Relaxed crystal structures

Bi4MnS7 (C2/m), relaxed in r2SCAN:
{"group": "C2/m", "cell": {"a": 12.922, "b": 3.978, "c": 11.991, "beta": 104.76}, "sites": [["Bi", "4i", 0.1204, 0, 0.4257], ["Bi", "4i", 0.3198, 0, 0.1595], ["Mn", "2a", 0, 0, 0], ["S", "2d", 0, 0.5, 0.5], ["S", "4i", 0.0317, 0, 0.8051], ["S", "4i", 0.2566, 0, 0.6403], ["S", "4i", 0.3516, 0, 0.9524]]}

K2Hg2MnS4 (C2/c), relaxed in r2SCAN:
{"group": "I2/a", "cell": {"a": 5.993, "b": 11.256, "c": 13.742, "beta": 86.72}, "sites": [["K", "8f", 0.9912, 0.1281, 0.2428], ["Mn", "4e", 0.25, 0.9862, 0], ["Hg", "4e", 0.25, 0.264, 0], ["Hg", "4e", 0.25, 0.6056, 0], ["S", "8f", 0.4726, 0.1115, 0.1029], ["S", "8f", 0.0018, 0.381, 0.1245]]}

K2Cd2MnS4 (C2/c), relaxed in r2SCAN:
{"group": "I2/a", "cell": {"a": 5.899, "b": 11.471, "c": 13.679, "beta": 88.92}, "sites": [["K", "8f", 0.9876, 0.1266, 0.2437], ["Mn", "4e", 0.25, 0.9841, 0], ["Cd", "4e", 0.25, 0.2507, 0], ["Cd", "4e", 0.25, 0.5425, 0], ["S", "8f", 0.4795, 0.1101, 0.1039], ["S", "8f", 0.0324, 0.3843, 0.1168]]}

K4BeMnS4 (P42/mmc), relaxed in r2SCAN:
{"group": "P4_2/mmc", "cell": {"a": 9.187, "c": 5.973}, "sites": [["K", "4j", 0.2925, 0, 0], ["K", "4m", 0.1912, 0.5, 0], ["Be", "2e", 0, 0, 0.25], ["Mn", "2f", 0.5, 0.5, 0.25], ["S", "4k", 0.2957, 0.5, 0.5], ["S", "4l", 0.1757, 0, 0.5]]}

K2MnS2 (P42/mcm), relaxed in r2SCAN:
{"group": "P4_2/mcm", "cell": {"a": 6.565, "c": 6.178}, "sites": [["K", "4i", 0.3031, 0.3031, 0], ["Mn", "2b", 0, 0, 0.25], ["S", "4j", 0.2007, 0.2007, 0.5]]}

K2Li3MnS4 (Ibam), relaxed in r2SCAN:
{"group": "Ibam", "cell": {"a": 11.654, "b": 12.551, "c": 5.733}, "sites": [["K", "8j", 0.1233, 0.7379, 0], ["Mn", "4a", 0, 0, 0.25], ["Li", "4b", 0.5, 0, 0.25], ["Li", "8f", 0.2624, 0, 0.25], ["S", "8j", 0.1162, 0.0915, 0], ["S", "8j", 0.3714, 0.8904, 0]]}

K2Be2MnS4 (C2/c), relaxed in r2SCAN:
{"group": "I2/a", "cell": {"a": 5.405, "b": 10.383, "c": 13.021, "beta": 90.49}, "sites": [["K", "8f", 0.9812, 0.1246, 0.2539], ["Mn", "4e", 0.25, 0.9742, 0], ["Be", "4e", 0.25, 0.2583, 0], ["Be", "4e", 0.25, 0.5145, 0], ["S", "8f", 0.4573, 0.1332, 0.1017], ["S", "8f", 0.0236, 0.3847, 0.088]]}

K2Be2MnS4 (I222), relaxed in r2SCAN:
{"group": "I222", "cell": {"a": 5.323, "b": 10.511, "c": 12.952}, "sites": [["K", "8k", 0.7479, 0.1234, 0.2521], ["Mn", "2a", 0, 0, 0], ["Mn", "2b", 0.5, 0, 0], ["Be", "4g", 0, 0.2607, 0], ["Be", "2d", 0, 0.5, 0], ["Be", "2c", 0, 0, 0.5], ["S", "8k", 0.2342, 0.1386, 0.0994], ["S", "8k", 0.7596, 0.3835, 0.0886]]}

K2Be3Se4 (Ibam), relaxed in r2SCAN:
{"group": "Ibam", "cell": {"a": 5.452, "b": 10.754, "c": 13.369}, "sites": [["K", "8j", 0.2658, 0.3765, 0], ["Be", "4b", 0.5, 0, 0.25], ["Be", "8g", 0, 0.2364, 0.25], ["Se", "16k", 0.2716, 0.1306, 0.1558]]}

K2Be2MnTe4 (I222), relaxed in r2SCAN:
{"group": "I222", "cell": {"a": 5.987, "b": 11.854, "c": 14.617}, "sites": [["K", "8k", 0.7469, 0.12, 0.2485], ["Mn", "2a", 0, 0, 0], ["Mn", "2b", 0.5, 0, 0], ["Be", "4g", 0, 0.2597, 0], ["Be", "2d", 0, 0.5, 0], ["Be", "2c", 0, 0, 0.5], ["Te", "8k", 0.2403, 0.1393, 0.1044], ["Te", "8k", 0.7538, 0.3808, 0.0959]]}
